Relaxed surfaces of SeSMg2 (Pna21)

Miller indices refer to the conventional cell with roughly a = 7.1 Å, b = 8.3 Å, c = 6.6 Å. A slab's termination, or an adsorbate's site, needn't be the most stable one. Unless it was free, the lattice is the bulk crystal's, which may come from another functional.

A (010) slab (16 Mg, 8 S and 8 Se atoms), relaxed in r2SCAN:
32
Lattice="6.6313 0 0 0 7.1424 0 0 0 28.8698" pbc="T T F"
Se 3.284 3.092 7.044
S 6.614 0.504 7.163
Mg 2.274 0.883 7.56
Mg 5.646 2.607 7.655
Mg 2.505 4.11 9.242
Mg 5.941 6.47 9.155
S 0.024 4.112 9.28
Se 3.352 6.542 9.305
Se 0.03 0.606 11.312
S 3.348 3.011 11.306
Mg 5.814 3.033 11.325
Mg 2.611 0.661 11.426
Mg 2.62 4.224 13.317
Se 0.042 4.19 13.437
S 3.357 6.569 13.409
Mg 5.816 6.609 13.448
Mg 2.5 0.534 15.422
Se 3.358 2.952 15.433
S 0.041 0.574 15.461
Mg 5.935 2.918 15.553
Mg 5.927 6.482 17.444
Mg 2.499 4.109 17.545
S 0.032 4.132 17.564
Se 3.345 6.536 17.557
Se 0.037 0.6 19.565
S 3.34 3.031 19.59
Mg 5.82 3.032 19.628
Mg 2.626 0.673 19.715
Mg 2.331 4.536 21.215
Mg 5.59 6.259 21.31
S 3.298 6.638 21.706
Se 6.599 4.05 21.826

A (100) slab (16 Mg, 8 S and 8 Se atoms), relaxed in r2SCAN:
32
Lattice="6.6313 0 0 0 8.2484 0 0 0 26.3378" pbc="T T F"
Se 3.218 7.22 6.98
S 3.264 3.089 7.181
Mg 5.562 7.154 7.659
Mg 5.507 3.153 7.773
Mg 2.525 5.121 8.232
Mg 2.657 1.06 8.331
S 0.029 5.159 8.447
Se 0.038 1.023 8.46
Se 3.375 5.165 10.715
S 3.37 1.029 10.753
Mg 5.949 5.217 10.823
Mg 5.819 0.97 10.904
Mg 2.532 7.279 11.886
Mg 2.659 3.039 11.97
Se 0.072 3.093 12.028
S 0.07 7.22 12.006
S 3.386 3.096 14.332
Se 3.388 7.217 14.31
Mg 5.974 7.164 14.368
Mg 5.848 3.155 14.451
Mg 2.503 5.094 15.434
Mg 2.634 1.093 15.515
Se 0.059 1.04 15.623
S 0.054 5.153 15.585
S 3.345 1.034 17.891
Se 3.353 5.147 17.878
Mg 5.972 5.184 18.007
Mg 5.841 0.997 18.106
Mg 2.192 7.277 18.565
Mg 2.246 3.03 18.679
S 6.58 7.213 19.157
Se 6.534 3.096 19.357

A (110) slab (16 Mg, 8 S and 8 Se atoms), relaxed in r2SCAN with the first 12 atoms held:
32
Lattice="6.6313 0 0 0 10.911 0 0 0 24.2021" pbc="T T F"
S 3.313 2.736 10.325
Mg 5.771 2.807 10.309
Mg 2.455 8.967 11.124
S 6.629 8.942 11.191
Se 3.313 6.604 11.643
Mg 5.892 6.629 11.573
Mg 2.576 2.027 12.559
Se 6.629 1.955 12.574
Mg 5.892 10.439 12.999
Se 3.313 10.511 12.984
Se 6.629 5.862 13.916
Mg 2.576 5.837 13.985
Se 6.539 8.295 7.042
Se 3.235 5.674 7.455
Mg 2.297 7.976 7.607
Mg 5.622 6.175 7.941
Se 6.531 1.299 8.401
Mg 2.274 1.032 8.973
S 3.305 9.748 8.955
Mg 5.829 9.832 8.96
Mg 2.474 4.991 9.779
S 6.629 5.074 9.852
S 3.302 3.503 14.376
Mg 5.774 3.502 14.477
Mg 5.498 7.607 15.309
Mg 2.492 9.589 15.334
S 6.617 9.738 15.251
S 3.23 7.336 15.758
Mg 2.221 2.32 16.203
Mg 5.577 0.613 16.55
S 6.566 2.753 16.617
Se 3.212 0.273 17.2

A (120) slab (24 Mg, 12 S and 12 Se atoms), relaxed in r2SCAN:
48
Lattice="6.6313 0 0 0 16.4951 0 0 0 22.8098" pbc="T T F"
Se 6.582 8.258 7.027
Se 6.569 4.131 7.057
S 6.6 12.362 7.125
S 6.597 16.481 7.153
Mg 2.284 4.212 7.739
Mg 2.222 16.469 7.68
Mg 2.269 8.27 7.82
Mg 2.199 12.28 7.763
Mg 5.852 10.361 8.237
Mg 5.979 14.415 8.222
Mg 5.996 2.007 8.325
Mg 5.869 6.204 8.344
Se 3.381 2.058 8.47
S 3.361 6.23 8.516
S 3.365 10.311 8.513
Se 3.383 14.384 8.473
S 0.075 2.055 10.741
S 0.085 6.166 10.719
Se 0.09 10.315 10.726
Se 0.081 14.455 10.753
Mg 2.529 1.984 10.922
Mg 2.547 6.176 10.853
Mg 2.671 10.383 10.901
Mg 2.653 14.441 10.978
Mg 5.969 4.115 11.832
Mg 5.844 0.077 11.888
Mg 5.987 8.173 11.909
Mg 5.863 12.38 11.957
S 3.391 0.006 12.069
Se 3.396 4.1 12.057
Se 3.406 8.241 12.084
S 3.4 12.389 12.091
Se 0.066 0.002 14.339
Se 0.068 4.172 14.337
S 0.049 8.245 14.296
S 0.045 12.326 14.294
Mg 2.68 0.053 14.485
Mg 2.553 12.351 14.466
Mg 2.663 4.141 14.587
Mg 2.536 8.195 14.573
Mg 5.514 6.276 15.047
Mg 5.585 10.285 14.99
Mg 5.538 2.087 15.13
Mg 5.6 14.343 15.071
S 3.282 2.075 15.657
S 3.284 6.194 15.685
Se 3.266 10.298 15.782
Se 3.254 14.424 15.753

A (320) slab (40 Mg, 20 S and 20 Se atoms), relaxed in r2SCAN:
80
Lattice="6.6313 0 0 0 28.5723 0 0 0 22.7239" pbc="T T F"
Se 3.299 0.328 7.056
S 6.628 10.212 7.097
Se 6.618 17.475 7.082
Se 3.308 21.875 7.106
S 0.006 2.964 7.174
S 3.314 7.684 7.153
S 3.325 14.928 7.217
Se 6.627 24.526 7.169
Mg 2.295 2.552 7.537
Mg 2.265 9.758 7.536
Mg 5.667 0.854 7.574
Mg 5.588 8.142 7.561
Mg 5.618 15.268 7.663
Mg 2.357 17.029 7.69
Mg 5.696 22.279 7.67
Mg 2.39 24.116 7.699
Mg 5.965 11.381 9.105
Se 3.372 4.1 9.225
Mg 5.969 4.073 9.212
Se 0.053 6.554 9.212
Mg 2.651 6.587 9.201
Se 3.371 11.322 9.193
S 0.052 13.742 9.224
Mg 2.528 13.753 9.159
Mg 5.85 18.556 9.253
Mg 2.536 20.782 9.267
Mg 2.665 27.905 9.323
S 3.373 18.471 9.358
S 0.06 20.87 9.369
S 3.377 25.54 9.4
Mg 5.858 25.539 9.371
Se 0.066 27.974 9.375
Mg 2.512 2.881 11.314
S 3.364 7.734 11.299
Mg 5.834 7.724 11.324
Mg 2.639 10.094 11.328
Se 0.045 10.163 11.303
Mg 5.957 14.802 11.318
S 3.362 0.568 11.374
Mg 5.828 0.687 11.41
S 0.046 3.001 11.35
Se 3.363 14.857 11.361
Se 0.048 17.284 11.363
Mg 2.641 17.339 11.406
Se 3.361 21.979 11.421
Mg 5.954 22.047 11.396
S 0.048 24.407 11.425
Mg 2.518 24.418 11.4
Se 3.381 4.167 13.349
S 0.061 6.601 13.324
Mg 5.98 4.236 13.401
Mg 2.542 6.603 13.353
S 3.375 11.271 13.355
S 0.057 13.67 13.366
Mg 5.852 11.359 13.457
Mg 2.534 13.585 13.471
S 3.367 18.4 13.5
Se 0.055 20.82 13.531
Se 3.369 25.587 13.512
Mg 5.966 25.555 13.523
Se 0.056 28.041 13.499
Mg 2.654 28.068 13.512
Mg 5.844 18.388 13.565
Mg 2.65 20.761 13.618
Mg 5.705 8.025 15.024
Mg 5.673 15.112 15.034
Mg 2.38 9.862 15.054
Mg 2.302 16.873 15.061
Mg 5.611 1.017 15.187
Mg 2.351 2.715 15.15
Mg 5.581 22.384 15.188
Mg 2.273 23.999 15.163
S 0.009 17.213 15.507
S 3.321 0.605 15.55
Se 3.311 7.616 15.555
Se 6.624 10.266 15.618
Se 3.302 14.666 15.642
S 3.312 21.929 15.627
S 6.63 24.457 15.571
Se 6.614 3.24 15.668

A (210) slab (32 Mg, 16 S and 16 Se atoms), relaxed in r2SCAN with the first 24 atoms held:
64
Lattice="6.6313 0 0 0 17.9766 0 0 0 26.8423" pbc="T T F"
Mg 5.892 13.406 11.209
Se 3.313 13.479 11.217
Se 6.629 15.849 11.533
Mg 2.576 15.922 11.541
Se 3.313 2.586 12.041
Mg 5.892 2.631 11.983
Mg 2.455 4.996 12.256
S 6.629 4.952 12.313
S 3.313 9.7 12.9
Mg 5.771 9.772 12.906
Mg 2.455 11.987 13.121
S 6.629 12.058 13.128
S 3.313 16.806 13.714
Mg 5.771 16.762 13.771
Mg 2.576 1.151 14.045
Se 6.629 1.195 13.986
Mg 5.892 5.836 14.486
Se 3.313 5.909 14.494
Se 6.629 8.279 14.811
Mg 2.576 8.353 14.818
Se 3.313 12.993 15.319
Mg 5.892 13.038 15.26
Mg 2.455 15.403 15.534
S 6.629 15.359 15.59
S 3.26 13.925 7.145
Se 6.564 16.476 7.295
Mg 5.54 14.236 7.633
Se 3.249 2.965 7.763
Mg 2.301 15.958 7.856
Se 6.569 5.576 8.122
Mg 5.646 3.279 8.345
Mg 2.342 5.136 8.595
Se 3.23 10.044 8.583
Mg 2.521 12.46 8.92
S 0.007 12.55 9.016
Mg 5.607 10.368 9.102
S 3.314 17.271 9.632
Mg 5.794 17.341 9.559
Mg 2.485 1.611 9.775
S 0.004 1.666 9.858
Mg 5.793 6.335 10.422
S 3.313 6.388 10.437
Se 0.012 8.757 10.727
Mg 2.614 8.767 10.689
S 3.322 2.135 16.154
Mg 5.801 2.144 16.253
S 6.626 4.474 16.392
Mg 2.473 4.432 16.465
S 3.313 9.187 17.01
Mg 5.788 9.16 17.1
Se 0.001 11.585 17.253
Mg 2.593 11.521 17.355
Mg 2.288 0.627 17.707
Se 3.328 16.306 17.795
Mg 5.963 16.365 17.821
Mg 5.626 5.748 18.2
Se 6.541 0.828 18.279
Mg 2.245 7.516 18.415
Se 3.246 5.26 18.743
S 6.583 7.79 18.908
Mg 5.52 12.959 19.066
Mg 2.194 14.537 19.244
S 3.258 12.445 19.481
S 6.565 14.963 19.705

A (210) slab (64 Mg, 32 S and 32 Se atoms), relaxed in r2SCAN:
128
Lattice="6.6313 0 0 0 35.9532 0 0 0 27.657" pbc="T T F"
S 3.294 32.334 7.09
S 6.618 34.854 7.332
Mg 5.551 32.762 7.572
Mg 2.247 34.334 7.745
S 3.311 3.569 7.913
S 3.3 21.494 7.971
Se 6.602 6.106 8.062
Se 6.604 24.043 8.132
Mg 5.595 3.856 8.441
Mg 5.574 21.805 8.488
Se 3.277 28.467 8.524
Mg 2.338 5.598 8.639
Se 3.286 10.561 8.566
Mg 2.338 23.519 8.704
Se 6.607 13.171 8.943
Mg 2.683 30.909 8.951
Se 0.054 30.998 9.03
Mg 5.672 10.881 9.194
Mg 5.635 28.706 9.171
Se 3.277 17.604 9.386
Mg 5.948 35.804 9.443
Mg 2.369 12.709 9.451
Se 3.358 35.714 9.557
Mg 2.508 2.185 9.703
Mg 2.552 20.015 9.727
S 0.036 2.176 9.837
S 0.048 20.14 9.891
Mg 5.635 17.964 9.975
Mg 5.822 6.979 10.316
S 3.348 6.875 10.445
Mg 5.825 24.913 10.385
S 3.352 24.83 10.481
Mg 2.52 27.16 10.546
Mg 2.509 9.187 10.555
S 0.036 9.262 10.7
S 0.05 27.199 10.724
Mg 5.826 13.935 11.233
S 3.367 31.915 11.173
S 3.348 13.952 11.298
Mg 5.829 31.929 11.295
Mg 2.647 16.33 11.485
Se 0.051 34.344 11.482
Se 0.05 16.345 11.587
Mg 2.639 34.245 11.551
Se 3.363 3.087 11.98
Se 3.368 21.019 12.021
Mg 5.947 3.001 12.053
Mg 5.956 21.012 12.104
Se 0.042 5.467 12.258
Mg 2.627 5.527 12.38
Se 0.056 23.452 12.362
Mg 2.647 23.473 12.407
Se 3.359 10.171 12.804
Se 3.38 28.13 12.789
Mg 5.946 10.193 12.864
Mg 5.958 28.161 12.87
Mg 2.532 30.54 13.027
S 0.044 12.533 13.103
S 0.066 30.503 13.089
Mg 2.51 12.576 13.153
S 3.366 17.257 13.687
S 3.377 35.246 13.673
Mg 5.843 35.325 13.706
Mg 5.822 17.332 13.796
Mg 2.506 1.588 13.861
S 0.051 1.663 13.97
Mg 2.528 19.548 13.951
S 0.061 19.628 13.984
Mg 5.825 6.344 14.504
S 3.36 6.387 14.554
Mg 5.847 24.334 14.63
S 3.381 24.371 14.568
Mg 2.631 8.727 14.793
Mg 2.642 26.712 14.787
Se 0.043 8.75 14.853
Se 0.064 26.743 14.868
Mg 5.942 13.393 15.277
Se 3.372 31.421 15.295
Mg 5.963 31.401 15.25
Se 3.358 13.453 15.399
Mg 2.632 15.919 15.604
Se 0.053 33.854 15.636
Mg 2.64 33.861 15.553
Se 0.048 15.834 15.677
Se 3.366 2.575 16.07
Mg 5.954 20.629 16.106
Mg 5.962 2.591 16.172
Se 3.366 20.53 16.175
S 0.033 4.968 16.359
Mg 2.51 4.986 16.424
Mg 2.514 22.944 16.362
S 0.051 22.959 16.484
S 3.365 27.674 16.933
S 3.352 9.658 16.957
Mg 5.825 9.734 17.102
Mg 5.836 27.714 17.111
S 0.032 12.045 17.212
S 0.036 30.044 17.176
Mg 2.506 11.941 17.341
Mg 2.509 29.96 17.272
Mg 2.32 0.956 17.682
S 3.352 16.745 17.82
S 3.363 34.733 17.766
Mg 5.867 34.859 17.93
Mg 5.824 16.735 17.954
Se 0.043 19.16 18.1
Mg 5.685 6.212 18.206
Mg 2.632 19.07 18.214
Se 6.593 1.316 18.271
Mg 2.356 8.039 18.463
Mg 2.32 26.168 18.486
Se 3.37 23.875 18.627
Se 3.291 5.749 18.714
Mg 5.998 23.965 18.706
Mg 5.654 13.323 19.018
Mg 5.654 31.355 18.953
Se 6.601 8.36 19.091
Se 6.593 26.406 19.133
Mg 2.28 15.064 19.216
Mg 2.259 33.068 19.169
Se 3.288 30.831 19.525
Se 3.286 12.815 19.595
S 6.626 15.351 19.744
S 6.616 33.379 19.686
Mg 5.563 20.54 19.912
Mg 2.235 22.112 20.085
S 3.302 20.02 20.325
S 6.61 22.539 20.567

A (110) slab (32 Mg, 16 S and 16 Se atoms), relaxed in r2SCAN:
64
Lattice="6.6313 0 0 0 21.822 0 0 0 25.5582" pbc="T T F"
Se 6.599 19.154 6.998
Se 3.292 16.547 7.454
Mg 2.342 18.847 7.642
Mg 5.673 17.066 7.955
Se 6.592 1.247 8.297
Se 6.625 12.171 8.337
Mg 5.875 20.712 8.886
Mg 2.298 0.97 8.985
S 3.328 9.709 8.991
Mg 2.359 11.861 9.049
S 3.359 20.616 8.995
Mg 5.623 10.128 9.356
S 6.628 5.095 9.716
Mg 2.522 15.844 9.764
S 0.052 15.98 9.876
Mg 5.877 2.833 10.143
Mg 5.839 13.691 10.214
S 3.372 2.704 10.296
Mg 2.247 4.841 10.268
S 3.369 13.62 10.386
Mg 2.534 8.953 11.132
S 0.068 19.863 11.111
S 0.051 8.944 11.196
Mg 2.532 19.846 11.197
Mg 5.948 6.575 11.468
Se 3.389 17.471 11.597
Mg 5.975 17.565 11.621
Se 3.369 6.583 11.683
Se 0.061 1.99 12.494
Se 0.071 12.867 12.533
Mg 2.65 2.016 12.558
Mg 2.667 12.92 12.65
Mg 5.983 21.368 12.908
Mg 5.965 10.45 13
Se 3.386 21.421 13.025
Se 3.377 10.476 13.064
Se 0.053 5.883 13.875
Mg 2.66 16.723 13.937
Se 0.073 16.817 13.961
Mg 2.632 5.891 14.09
S 3.367 3.522 14.363
Mg 5.85 3.513 14.426
S 3.384 14.425 14.447
Mg 5.848 14.442 14.362
S 0.053 20.668 15.172
Mg 5.563 7.625 15.29
S 0.057 9.762 15.263
Mg 2.523 20.597 15.344
Mg 2.561 9.633 15.415
S 3.368 18.308 15.682
S 3.312 7.371 15.842
Mg 5.838 18.444 15.795
Mg 2.307 2.338 16.203
Mg 5.675 0.605 16.509
S 0.012 2.757 16.567
Mg 5.614 11.496 16.573
S 0.044 13.672 16.564
Mg 2.559 13.576 16.672
Se 3.309 0.295 17.221
Se 3.276 11.219 17.261
Mg 2.357 17.222 17.603
Mg 5.657 15.441 17.916
Se 6.608 17.741 18.104
Se 3.284 15.134 18.56
